Relaxed structures from a DFT study of the bcc Mo(110) / 6 atomic planes of O-terminated monoclinic MoO2(010) / bcc Mo(110) junction

They can include metastable forms and reference structures, such as a clean host or a free molecule. Learned potentials proposed many of the starting structures, and made any amorphous part.

The stack (Mo132O24), relaxed in r2SCAN under constraints:
156
Lattice="5.497 0 0 -2.8518 15.0243 0 0 0 39" pbc="T T F"
Mo 1.824 1.252 6.5
Mo 4.572 1.252 6.5
Mo -0.026 3.756 6.5
Mo 2.723 3.756 6.5
Mo 0.873 6.26 6.5
Mo 3.622 6.26 6.5
Mo -0.976 8.764 6.5
Mo 1.772 8.764 6.5
Mo -0.077 11.268 6.5
Mo 2.671 11.268 6.5
Mo -1.927 13.772 6.5
Mo 0.822 13.772 6.5
Mo 0 0 8.747
Mo 2.749 0 8.747
Mo 0.899 2.504 8.747
Mo 3.647 2.504 8.747
Mo -0.951 5.008 8.747
Mo 1.798 5.008 8.747
Mo -0.052 7.512 8.747
Mo 2.697 7.512 8.747
Mo -1.901 10.016 8.747
Mo 0.847 10.016 8.747
Mo -1.002 12.52 8.747
Mo 1.746 12.52 8.747
Mo 1.82 1.258 10.982
Mo 4.572 1.262 10.983
Mo -0.028 3.763 10.988
Mo 2.711 3.756 10.996
Mo 0.874 6.26 10.993
Mo 3.623 6.251 11.008
Mo -0.975 8.751 10.988
Mo 1.784 8.757 10.995
Mo -0.072 11.257 10.98
Mo 2.683 11.269 10.99
Mo -1.929 13.773 10.977
Mo 0.817 13.771 10.981
Mo 0.011 0.007 13.206
Mo 2.756 0.032 13.202
Mo 3.659 2.524 13.232
Mo 4.545 5.012 13.244
Mo 2.699 7.538 13.249
Mo 0.846 9.997 13.222
Mo 1.752 12.506 13.197
Mo -0.986 12.56 13.242
Mo 0.893 2.529 13.254
Mo 1.79 5.024 13.267
Mo -0.032 7.501 13.25
Mo -1.874 10.038 13.255
Mo 1.784 1.208 15.443
Mo 2.74 11.295 15.426
Mo 0.918 13.865 15.377
Mo 4.654 1.376 15.498
Mo 2.718 3.706 15.491
Mo 3.618 6.232 15.485
Mo -0.936 8.729 15.461
Mo 0.099 11.287 15.518
Mo -1.934 13.776 15.457
Mo 0.994 6.39 15.612
Mo 1.91 8.893 15.631
Mo 0.058 3.896 15.661
O 3.032 2.032 16.827
O 3.943 4.64 16.796
O -0.571 7.13 16.767
O 0.372 9.563 16.776
O -1.448 12.09 16.843
O -0.479 14.531 16.823
Mo 1.088 2.708 17.723
Mo 4.237 0.204 17.837
Mo 2.156 5.164 17.823
Mo 3.229 7.743 17.812
Mo -1.26 10.197 17.803
Mo 0.393 12.877 17.771
O 0.405 0.905 18.674
O 1.989 13.504 18.675
O 0.357 11.082 18.828
O -0.364 3.478 18.914
O 0.755 6.02 18.927
O 2.385 3.478 19.045
O 3.504 6.02 19.033
O -0.924 8.59 18.99
O 1.825 8.59 18.97
O 3.105 11.082 19.131
O 3.154 0.905 19.285
O -0.759 13.504 19.285
Mo 1.488 0.204 20.122
Mo -0.593 5.164 20.137
Mo 0.481 7.743 20.147
Mo 3.837 2.708 20.236
Mo 1.488 10.197 20.156
Mo -2.356 12.877 20.188
O 0.283 2.032 21.133
O 1.3 12.09 21.116
O 2.27 14.531 21.136
O 1.194 4.64 21.163
O 2.177 7.13 21.192
O 3.121 9.563 21.183
Mo 2.807 3.895 22.299
Mo 3.742 6.389 22.348
Mo -0.839 8.893 22.329
Mo 2.848 11.286 22.441
Mo 4.532 1.208 22.516
Mo 1.905 1.376 22.461
Mo -0.031 3.706 22.468
Mo 0.869 6.232 22.474
Mo 1.812 8.729 22.499
Mo -0.009 11.295 22.534
Mo 0.814 13.776 22.503
Mo -1.831 13.865 22.582
Mo 0.91 2.524 24.727
Mo 3.641 2.529 24.706
Mo 1.796 5.012 24.716
Mo 4.538 5.024 24.693
Mo -0.05 7.537 24.711
Mo 2.716 7.5 24.709
Mo 0.874 10.038 24.705
Mo 3.595 9.997 24.737
Mo 1.762 12.56 24.718
Mo 0.007 0.032 24.758
Mo 2.759 0.007 24.753
Mo -0.997 12.506 24.763
Mo 1.823 1.262 26.978
Mo 4.569 1.258 26.978
Mo -0.038 3.756 26.964
Mo 2.721 3.763 26.973
Mo 0.875 6.251 26.952
Mo 3.623 6.26 26.968
Mo -0.965 8.757 26.965
Mo 1.773 8.751 26.972
Mo -0.066 11.269 26.97
Mo 2.676 11.256 26.98
Mo -1.932 13.771 26.979
Mo 0.819 13.773 26.983
Mo 0 0 29.214
Mo 2.748 0 29.214
Mo 0.899 2.504 29.214
Mo 3.647 2.504 29.214
Mo -0.951 5.008 29.214
Mo 1.798 5.008 29.214
Mo -0.052 7.512 29.214
Mo 2.697 7.512 29.214
Mo -1.901 10.016 29.214
Mo 0.847 10.016 29.214
Mo -1.002 12.52 29.214
Mo 1.746 12.52 29.214
Mo 1.824 1.252 31.461
Mo 4.572 1.252 31.461
Mo -0.026 3.756 31.461
Mo 2.723 3.756 31.461
Mo 0.873 6.26 31.461
Mo 3.622 6.26 31.461
Mo -0.976 8.764 31.461
Mo 1.772 8.764 31.461
Mo -0.077 11.268 31.461
Mo 2.671 11.268 31.461
Mo -1.927 13.772 31.461
Mo 0.821 13.772 31.461

The stack (Mo132O24), relaxed in r2SCAN under constraints:
156
Lattice="5.497 0 0 -2.8518 15.0243 0 0 0 39" pbc="T T F"
Mo 1.824 1.252 6.5
Mo 4.572 1.252 6.5
Mo -0.026 3.756 6.5
Mo 2.723 3.756 6.5
Mo 0.873 6.26 6.5
Mo 3.622 6.26 6.5
Mo -0.976 8.764 6.5
Mo 1.772 8.764 6.5
Mo -0.077 11.268 6.5
Mo 2.671 11.268 6.5
Mo -1.927 13.772 6.5
Mo 0.822 13.772 6.5
Mo 0 0 8.747
Mo 2.749 0 8.747
Mo 0.899 2.504 8.747
Mo 3.647 2.504 8.747
Mo -0.951 5.008 8.747
Mo 1.798 5.008 8.747
Mo -0.052 7.512 8.747
Mo 2.697 7.512 8.747
Mo -1.901 10.016 8.747
Mo 0.847 10.016 8.747
Mo -1.002 12.52 8.747
Mo 1.746 12.52 8.747
Mo 1.829 1.239 10.981
Mo 4.584 1.247 10.988
Mo -0.024 3.754 10.979
Mo 2.723 3.755 10.98
Mo 0.865 6.262 10.987
Mo 3.618 6.271 10.976
Mo -0.983 8.769 10.999
Mo 1.767 8.771 10.989
Mo -0.076 11.274 11.007
Mo 2.671 11.268 10.991
Mo -1.922 13.767 10.996
Mo 0.829 13.768 10.995
Mo 0.922 2.499 13.221
Mo 3.637 2.475 13.209
Mo 1.809 5.033 13.201
Mo 4.531 4.977 13.23
Mo -0.077 7.491 13.228
Mo 2.672 7.515 13.241
Mo 0.84 9.989 13.242
Mo 3.574 10.019 13.246
Mo -0.11 15.009 13.247
Mo 2.648 14.993 13.246
Mo -1.011 12.513 13.251
Mo 1.751 12.504 13.273
Mo -0.018 3.726 15.335
Mo 4.642 1.251 15.438
Mo 1.759 1.149 15.477
Mo 2.654 3.731 15.501
Mo 3.556 6.264 15.48
Mo -1.02 8.761 15.466
Mo -0.098 11.273 15.465
Mo 0.829 13.8 15.49
Mo 0.716 6.167 15.557
Mo 1.621 8.626 15.59
Mo 2.552 11.108 15.604
Mo -2.025 13.629 15.686
O 2.163 5.43 16.745
O 3.325 0.488 16.815
O 4.29 2.907 16.777
O 3.166 7.869 16.761
O -1.384 10.364 16.759
O -0.406 12.859 16.783
Mo -0.662 7.244 17.839
Mo 0.322 9.758 17.817
Mo 1.371 12.256 17.751
Mo 2.556 2.262 17.868
Mo 3.662 4.629 17.879
Mo 2.513 14.839 17.851
O 0.888 1.536 18.553
O 1.745 8.929 18.92
O 2.795 11.464 18.909
O 1.186 13.918 18.915
O -1.546 13.999 18.904
O 2.195 3.877 18.992
O 0.682 6.392 18.962
O 3.429 6.367 18.996
O -1.015 8.934 19.023
O 0.037 11.463 19.014
O -0.497 3.875 19.099
O 3.8 1.394 19.169
Mo 3.047 9.788 20.145
Mo -1.378 12.314 20.121
Mo -0.114 2.203 20.218
Mo 0.909 4.723 20.216
Mo 2.053 7.261 20.161
Mo -0.173 14.796 20.162
O 0.877 0.47 20.856
O 2.284 12.895 21.114
O 0.319 7.869 21.178
O 1.295 10.381 21.158
O 3.841 2.923 21.288
O -0.711 5.395 21.255
Mo -1.256 8.654 22.329
Mo -0.302 11.121 22.32
Mo 0.67 13.687 22.255
Mo 2.332 3.717 22.423
Mo 3.26 6.165 22.379
Mo 2.567 11.31 22.437
Mo -2.044 13.848 22.431
Mo 1.574 1.294 22.534
Mo 4.17 1.261 22.52
Mo 0.617 6.3 22.521
Mo 1.597 8.787 22.471
Mo -0.309 3.782 22.553
Mo -1.145 12.551 24.643
Mo 2.554 0.01 24.718
Mo 5.296 0.008 24.705
Mo 1.571 5.03 24.746
Mo 4.306 5.063 24.742
Mo 2.496 7.542 24.713
Mo -0.259 7.563 24.709
Mo 3.427 10.033 24.685
Mo 0.668 10.061 24.681
Mo 1.59 12.55 24.684
Mo 0.664 2.526 24.756
Mo 3.431 2.551 24.758
Mo 1.58 8.823 26.944
Mo -0.263 11.318 26.944
Mo 2.493 11.325 26.927
Mo -2.111 13.821 26.947
Mo 1.624 1.292 26.967
Mo 4.364 1.289 26.962
Mo -0.234 3.806 26.975
Mo 2.514 3.806 26.974
Mo 0.669 6.32 26.962
Mo 3.421 6.318 26.965
Mo -1.169 8.824 26.952
Mo 0.632 13.806 26.955
Mo 2.551 0.049 29.199
Mo 5.299 0.049 29.199
Mo 0.701 2.553 29.199
Mo 3.45 2.553 29.199
Mo 1.6 5.057 29.199
Mo 4.349 5.057 29.199
Mo -0.249 7.562 29.199
Mo 2.499 7.562 29.199
Mo 0.65 10.066 29.199
Mo 3.398 10.066 29.199
Mo -1.2 12.57 29.199
Mo 1.549 12.57 29.199
Mo 1.626 1.301 31.446
Mo 4.375 1.301 31.446
Mo -0.223 3.805 31.446
Mo 2.525 3.805 31.446
Mo 0.676 6.31 31.446
Mo 3.424 6.31 31.446
Mo -1.174 8.814 31.446
Mo 1.575 8.814 31.446
Mo -0.275 11.318 31.446
Mo 2.474 11.318 31.446
Mo -2.125 13.822 31.446
Mo 0.624 13.822 31.446

The stack (Mo132O24), relaxed in r2SCAN under constraints:
156
Lattice="5.497 0 0 -2.8518 15.0243 0 0 0 39" pbc="T T F"
Mo 1.824 1.252 6.5
Mo 4.572 1.252 6.5
Mo -0.026 3.756 6.5
Mo 2.723 3.756 6.5
Mo 0.873 6.26 6.5
Mo 3.622 6.26 6.5
Mo -0.976 8.764 6.5
Mo 1.772 8.764 6.5
Mo -0.077 11.268 6.5
Mo 2.671 11.268 6.5
Mo -1.927 13.772 6.5
Mo 0.822 13.772 6.5
Mo 0 0 8.747
Mo 2.749 0 8.747
Mo 0.899 2.504 8.747
Mo 3.647 2.504 8.747
Mo -0.951 5.008 8.747
Mo 1.798 5.008 8.747
Mo -0.052 7.512 8.747
Mo 2.697 7.512 8.747
Mo -1.901 10.016 8.747
Mo 0.847 10.016 8.747
Mo -1.002 12.52 8.747
Mo 1.746 12.52 8.747
Mo 1.822 1.263 10.98
Mo 4.567 1.26 10.979
Mo -0.035 3.76 10.996
Mo 2.723 3.766 10.989
Mo 0.877 6.252 11.011
Mo 3.625 6.262 10.996
Mo 1.774 8.749 10.989
Mo -0.962 8.757 10.998
Mo -0.068 11.266 10.99
Mo 2.674 11.254 10.979
Mo -1.934 13.771 10.978
Mo 0.815 13.772 10.975
Mo 0.001 0.033 13.194
Mo 2.754 0.007 13.201
Mo 0.91 2.527 13.23
Mo 3.644 2.535 13.248
Mo 1.801 5.014 13.249
Mo 3.591 9.992 13.226
Mo -1.009 12.5 13.193
Mo 1.756 12.557 13.236
Mo -0.952 5.024 13.273
Mo -0.04 7.539 13.257
Mo 2.724 7.5 13.258
Mo 0.878 10.036 13.259
Mo 4.524 1.217 15.44
Mo -0.018 11.293 15.405
Mo 0.777 13.781 15.435
Mo -1.852 13.861 15.361
Mo 1.902 1.382 15.477
Mo -0.021 3.711 15.494
Mo 0.885 6.234 15.498
Mo 1.829 8.728 15.482
Mo 2.834 11.277 15.537
Mo 3.758 6.39 15.619
Mo -0.821 8.89 15.641
Mo 2.818 3.892 15.669
O 0.292 2.017 16.839
O 1.21 4.636 16.803
O 2.2 7.127 16.781
O 3.159 9.561 16.802
O 1.26 12.079 16.832
O 2.204 14.554 16.771
Mo 3.846 2.71 17.733
Mo 1.397 0.234 17.801
Mo -0.563 5.163 17.834
Mo 1.512 10.19 17.807
Mo 3.037 12.907 17.772
Mo 0.512 7.753 17.855
O 3.034 0.933 18.671
O -0.902 13.56 18.701
O 2.407 3.489 18.931
O 3.54 6.019 18.946
O 3.096 11.145 18.915
O -0.338 3.471 19.043
O 0.792 6.012 19.047
O -0.893 8.566 18.985
O 1.867 8.597 19.022
O 0.281 11.087 19.071
O 1.79 13.547 19.171
O 0.302 0.895 19.289
Mo 4.146 0.209 20.107
Mo 0.205 12.848 20.147
Mo 1.111 2.686 20.219
Mo 2.2 5.16 20.156
Mo 3.277 7.715 20.189
Mo -1.214 10.257 20.153
O 3.086 1.984 21.116
O 3.998 4.605 21.169
O -0.514 7.104 21.208
O 0.447 9.594 21.23
O -0.556 14.529 21.163
O 1.552 11.995 21.313
Mo 0.115 3.843 22.296
Mo 1.06 6.35 22.362
Mo 2.002 8.82 22.386
Mo 1.839 1.176 22.512
Mo 4.712 1.303 22.48
Mo 2.779 3.664 22.472
Mo 3.691 6.189 22.49
Mo -0.843 8.693 22.526
Mo 0.1 11.185 22.527
Mo 2.965 11.26 22.484
Mo 0.999 13.73 22.507
Mo -1.813 13.731 22.621
Mo 0.972 2.464 24.717
Mo 3.731 2.461 24.731
Mo -0.872 4.949 24.727
Mo 1.864 4.956 24.703
Mo 0.051 7.436 24.729
Mo 2.786 7.465 24.737
Mo -2.78 14.962 24.749
Mo 0.965 9.942 24.755
Mo -1.784 9.96 24.771
Mo 1.837 12.433 24.797
Mo -0.886 12.491 24.76
Mo -0.002 14.995 24.766
Mo 1.898 1.19 26.99
Mo 4.654 1.2 26.996
Mo 0.052 3.694 26.983
Mo 2.795 3.689 26.979
Mo 0.959 6.189 26.988
Mo 3.705 6.183 26.971
Mo -0.883 8.687 26.987
Mo 1.862 8.685 26.994
Mo 0.015 11.19 27.01
Mo 2.771 11.198 27.003
Mo -1.839 13.709 27.002
Mo 0.913 13.71 27.002
Mo 0.985 2.436 29.234
Mo 3.734 2.436 29.234
Mo -0.864 4.94 29.234
Mo 1.884 4.94 29.234
Mo 0.035 7.444 29.234
Mo 2.783 7.444 29.234
Mo -1.815 9.948 29.234
Mo 0.934 9.948 29.234
Mo -0.916 12.453 29.234
Mo 1.833 12.453 29.234
Mo -2.765 14.957 29.234
Mo -0.017 14.957 29.234
Mo 1.91 1.184 31.481
Mo 4.659 1.184 31.481
Mo 0.06 3.688 31.481
Mo 2.809 3.688 31.481
Mo 0.959 6.192 31.481
Mo 3.708 6.192 31.481
Mo -0.89 8.696 31.481
Mo 1.858 8.696 31.481
Mo 0.009 11.2 31.481
Mo 2.757 11.2 31.481
Mo -1.841 13.705 31.481
Mo 0.908 13.705 31.481

The stack (Mo131O24), relaxed in r2SCAN under constraints:
155
Lattice="5.497 0 0 -2.8518 15.0243 0 0 0 39" pbc="T T F"
Mo 1.824 1.252 6.5
Mo 4.572 1.252 6.5
Mo -0.026 3.756 6.5
Mo 2.723 3.756 6.5
Mo 0.873 6.26 6.5
Mo 3.622 6.26 6.5
Mo -0.976 8.764 6.5
Mo 1.772 8.764 6.5
Mo -0.077 11.268 6.5
Mo 2.671 11.268 6.5
Mo -1.927 13.772 6.5
Mo 0.822 13.772 6.5
Mo 0 0 8.747
Mo 2.749 0 8.747
Mo 0.899 2.504 8.747
Mo 3.647 2.504 8.747
Mo -0.951 5.008 8.747
Mo 1.798 5.008 8.747
Mo -0.052 7.512 8.747
Mo 2.697 7.512 8.747
Mo -1.901 10.016 8.747
Mo 0.847 10.016 8.747
Mo -1.002 12.52 8.747
Mo 1.746 12.52 8.747
Mo 1.823 1.254 10.964
Mo 4.568 1.252 10.969
Mo -0.031 3.755 10.998
Mo 2.716 3.758 10.987
Mo 0.871 6.271 10.993
Mo 3.61 6.263 10.995
Mo -0.978 8.766 10.999
Mo 1.771 8.772 11.011
Mo -0.071 11.264 10.994
Mo 2.687 11.274 10.991
Mo -1.919 13.769 10.976
Mo 0.823 13.77 10.991
Mo 2.752 0.022 13.215
Mo 0.871 2.469 13.214
Mo 3.605 2.493 13.191
Mo 4.526 5.024 13.215
Mo 0.866 10.015 13.243
Mo 1.749 12.503 13.226
Mo -2.817 15.005 13.192
Mo 1.755 4.974 13.258
Mo -0.079 7.521 13.253
Mo 2.693 7.477 13.262
Mo -1.884 10.01 13.265
Mo -0.984 12.506 13.253
Mo 4.589 1.104 15.31
Mo -0.244 3.683 15.423
Mo 2.585 3.667 15.438
Mo 0.771 13.67 15.446
Mo -1.812 13.875 15.44
Mo 0.814 6.31 15.457
Mo 1.788 8.793 15.48
Mo 2.713 11.385 15.494
Mo 3.442 6.029 15.614
Mo -1.089 8.657 15.618
Mo -0.136 11.131 15.648
O -0.441 5.393 16.749
O 0.359 0.478 16.81
O 1.232 3.084 16.847
O 0.462 7.911 16.765
O 1.49 10.41 16.782
O 2.412 13.032 16.819
Mo 5.055 2.13 17.697
Mo -1.155 12.345 17.722
Mo 1.193 4.888 17.833
Mo 2.187 7.309 17.785
Mo 3.274 9.886 17.802
Mo 1.223 14.867 17.815
O 3.433 1.539 18.627
O -0.446 14.116 18.677
O -0.424 3.956 18.819
O 3.615 6.463 18.945
O -0.828 9.033 18.917
O 0.301 11.567 18.903
O 0.853 6.472 18.993
O 1.924 9.03 19.013
O 3.051 11.572 19.027
O 2.323 3.971 19.097
O 0.684 1.528 19.28
O 2.295 14.134 19.257
Mo 3.958 4.855 20.123
Mo -0.562 7.319 20.145
Mo 0.53 9.883 20.12
Mo -1.542 14.84 20.094
Mo 2.293 2.158 20.155
Mo 1.595 12.344 20.22
O 3.172 0.517 21.113
O 4.118 2.967 21.099
O -1.26 10.41 21.148
O -0.343 13.007 21.123
O 2.318 5.473 21.159
O 3.239 7.92 21.179
Mo 0.769 6.15 22.307
Mo 1.683 8.657 22.332
Mo 2.625 11.153 22.282
Mo 2.574 3.754 22.425
Mo -1.967 13.672 22.443
Mo 4.619 1.269 22.488
Mo -0.063 3.751 22.513
Mo 3.612 6.315 22.482
Mo -0.94 8.814 22.458
Mo -0.035 11.34 22.454
Mo 0.903 13.838 22.5
Mo 1.769 1.18 22.558
Mo 0.028 0.016 24.735
Mo 0.93 2.538 24.745
Mo 3.669 2.485 24.699
Mo -0.942 5.007 24.685
Mo 1.834 5.046 24.718
Mo -0.018 7.507 24.693
Mo 2.713 7.544 24.692
Mo -1.863 10.034 24.701
Mo 0.892 10.021 24.678
Mo -0.975 12.522 24.712
Mo 1.791 12.518 24.689
Mo -0.073 15.015 24.74
Mo 0.898 6.288 26.947
Mo -0.942 8.794 26.935
Mo -0.028 11.29 26.947
Mo 1.866 1.275 26.961
Mo 4.612 1.273 26.965
Mo -0.001 3.777 26.952
Mo 2.755 3.789 26.962
Mo 3.656 6.295 26.954
Mo 1.807 8.786 26.95
Mo 2.711 11.282 26.956
Mo -1.889 13.784 26.96
Mo 0.863 13.788 26.961
Mo 0.038 0.021 29.196
Mo 2.786 0.021 29.196
Mo 0.936 2.526 29.196
Mo 3.685 2.526 29.196
Mo -0.913 5.03 29.196
Mo 1.835 5.03 29.196
Mo -0.014 7.534 29.196
Mo 2.734 7.534 29.196
Mo -1.864 10.038 29.196
Mo 0.885 10.038 29.196
Mo -0.965 12.542 29.196
Mo 1.784 12.542 29.196
Mo 1.861 1.274 31.443
Mo 4.61 1.274 31.443
Mo 0.012 3.778 31.443
Mo 2.76 3.778 31.443
Mo 0.911 6.282 31.443
Mo 3.659 6.282 31.443
Mo -0.939 8.786 31.443
Mo 1.81 8.786 31.443
Mo -0.04 11.29 31.443
Mo 2.709 11.29 31.443
Mo -1.889 13.794 31.443
Mo 0.859 13.794 31.443

One of the parted halves (Mo72O24), relaxed in r2SCAN with the first 24 atoms held:
96
Lattice="5.497 0 0 -2.8518 15.0243 0 0 0 39" pbc="T T F"
Mo 1.824 1.252 6.5
Mo 4.572 1.252 6.5
Mo -0.026 3.756 6.5
Mo 2.723 3.756 6.5
Mo 0.873 6.26 6.5
Mo 3.622 6.26 6.5
Mo -0.976 8.764 6.5
Mo 1.772 8.764 6.5
Mo -0.077 11.268 6.5
Mo 2.671 11.268 6.5
Mo -1.927 13.772 6.5
Mo 0.822 13.772 6.5
Mo 0 0 8.747
Mo 2.749 0 8.747
Mo 0.899 2.504 8.747
Mo 3.647 2.504 8.747
Mo -0.951 5.008 8.747
Mo 1.798 5.008 8.747
Mo -0.052 7.512 8.747
Mo 2.697 7.512 8.747
Mo -1.901 10.016 8.747
Mo 0.847 10.016 8.747
Mo -1.002 12.52 8.747
Mo 1.746 12.52 8.747
Mo 1.821 1.25 10.986
Mo 4.57 1.253 10.988
Mo -0.016 3.766 10.992
Mo 2.719 3.754 10.988
Mo 0.877 6.272 10.973
Mo 3.62 6.252 10.999
Mo -0.982 8.754 10.992
Mo 1.785 8.767 10.992
Mo -0.078 11.257 10.99
Mo 2.679 11.27 10.997
Mo -1.934 13.771 10.99
Mo 0.818 13.766 10.993
Mo 0.013 0.001 13.239
Mo 2.752 0.012 13.223
Mo 0.895 2.503 13.232
Mo 3.679 2.501 13.226
Mo -0.918 5.017 13.22
Mo -0.03 7.511 13.231
Mo 0.828 10.008 13.225
Mo 1.731 12.507 13.218
Mo 1.812 5.012 13.26
Mo 2.69 7.533 13.253
Mo -1.894 10.044 13.258
Mo -0.995 12.549 13.262
Mo 2.693 3.769 15.337
Mo -0.929 8.704 15.431
Mo 2.688 11.315 15.408
Mo 0.873 13.829 15.407
Mo 1.879 1.241 15.453
Mo 4.666 1.378 15.535
Mo 3.65 6.231 15.466
Mo -1.97 13.808 15.512
Mo 0.036 3.804 15.611
Mo 0.977 6.359 15.606
Mo 1.889 8.883 15.645
Mo 0.036 11.265 15.611
O 3.919 4.589 16.795
O -0.581 7.13 16.796
O 0.34 9.528 16.794
O -1.578 12.104 16.875
O -0.493 14.433 16.9
O 3.224 1.766 17.036
Mo 1.378 2.64 17.638
Mo 2.028 5.011 17.645
Mo 3.137 7.701 17.666
Mo -1.352 10.193 17.732
Mo 4.184 0.015 17.788
Mo 0.24 12.76 17.917
O 1.874 13.383 18.804
O -0.085 3.12 18.923
O 0.121 0.757 19
O 0.51 5.646 18.956
O 3.219 6.012 18.965
O -1.147 8.657 19.04
O 0.183 10.925 18.95
O 1.807 8.278 19.097
O 2.756 3.358 19.24
O 2.969 10.876 19.184
O -0.996 13.18 19.345
Mo 4.376 4.574 19.64
Mo 0.169 7.516 19.673
Mo 4.078 1.955 19.864
Mo 1.49 10.055 20.149
Mo 2.963 12.837 20.288
O 2.478 0.999 20.45
Mo 0.769 0.432 20.821
O 1.638 11.855 21.04
O 4.494 4.752 21.291
O 0.091 7.253 21.313
O 5.061 1.667 21.516
O 1.731 9.331 21.64
O -2.005 13.895 21.796

One of the parted halves (Mo60), relaxed in r2SCAN with the first 24 atoms held:
60
Lattice="5.497 0 0 -2.8518 15.0243 0 0 0 39" pbc="T T F"
Mo 0 0 29.214
Mo 2.748 0 29.214
Mo 0.899 2.504 29.214
Mo 3.647 2.504 29.214
Mo -0.951 5.008 29.214
Mo 1.798 5.008 29.214
Mo -0.052 7.512 29.214
Mo 2.697 7.512 29.214
Mo -1.901 10.016 29.214
Mo 0.847 10.016 29.214
Mo -1.002 12.52 29.214
Mo 1.746 12.52 29.214
Mo 1.824 1.252 31.461
Mo 4.572 1.252 31.461
Mo -0.026 3.756 31.461
Mo 2.723 3.756 31.461
Mo 0.873 6.26 31.461
Mo 3.622 6.26 31.461
Mo -0.976 8.764 31.461
Mo 1.772 8.764 31.461
Mo -0.077 11.268 31.461
Mo 2.671 11.268 31.461
Mo -1.927 13.772 31.461
Mo 0.821 13.772 31.461
Mo 1.824 1.252 22.569
Mo 4.571 1.253 22.569
Mo -0.024 3.757 22.569
Mo 2.724 3.757 22.569
Mo 0.873 6.262 22.569
Mo 3.62 6.261 22.569
Mo -0.975 8.765 22.57
Mo 1.773 8.766 22.569
Mo -0.078 11.269 22.569
Mo 2.671 11.269 22.569
Mo -1.926 13.773 22.57
Mo 0.823 13.773 22.569
Mo 0 0 24.714
Mo 2.749 0.001 24.715
Mo 0.899 2.505 24.714
Mo 3.648 2.505 24.714
Mo -0.95 5.009 24.714
Mo 1.798 5.009 24.714
Mo -0.051 7.513 24.714
Mo 2.697 7.512 24.714
Mo -1.901 10.017 24.715
Mo 0.848 10.017 24.714
Mo -1.002 12.521 24.714
Mo 1.746 12.521 24.714
Mo 1.824 1.253 26.969
Mo 4.573 1.252 26.969
Mo -0.026 3.756 26.968
Mo 2.723 3.756 26.969
Mo 0.874 6.261 26.969
Mo 3.622 6.26 26.969
Mo -0.976 8.764 26.969
Mo 1.772 8.764 26.969
Mo -0.077 11.268 26.969
Mo 2.672 11.269 26.969
Mo -1.927 13.772 26.969
Mo 0.821 13.772 26.969
